Relaxed surfaces of C3Ti4Ag9 (P-3m1)

Miller indices refer to the conventional cell with roughly a = 3.0 Å, c = 30.2 Å. A slab's termination, or an adsorbate's site, needn't be the most stable one. Unless it was free, the lattice is the bulk crystal's, which may come from another functional.

A (0001) slab (9 Ag, 3 C and 4 Ti atoms), relaxed in r2SCAN with the first 11 atoms held:
16
Lattice="3.0264 0 0 -1.5132 2.621 0 0 0 42.618" pbc="T T F"
Ag 0 1.747 11.905
Ag 0 0 14.185
Ag 1.513 0.874 16.464
Ag 0 1.747 18.738
Ag 0 0 21.02
Ag 1.513 0.874 23.344
Ti 0 0 25.674
C 0 1.747 26.738
Ti 1.513 0.874 28.1
C 0 0 29.306
Ti 0 1.747 30.512
Ag 0 0 7.391
Ag 1.513 0.874 9.643
C 1.513 0.874 31.878
Ti 0 0 32.93
Ag 0 1.747 35.202

A (0001) slab (9 Ag, 3 C and 4 Ti atoms), relaxed in r2SCAN with the first 12 atoms held:
16
Lattice="3.0264 0 0 -1.5132 2.621 0 0 0 42.6609" pbc="T T F"
Ag 0 0 11.903
Ag 1.513 0.874 14.183
Ag 0 1.747 16.456
Ag 0 0 18.738
Ag 1.513 0.874 21.063
Ti 0 0 23.392
C 0 1.747 24.456
Ti 1.513 0.874 25.818
C 0 0 27.024
Ti 0 1.747 28.23
C 1.513 0.874 29.593
Ti 0 0 30.656
Ag 1.513 0.874 7.391
Ag 0 1.747 9.64
Ag 0 1.747 32.964
Ag 0 0 35.252
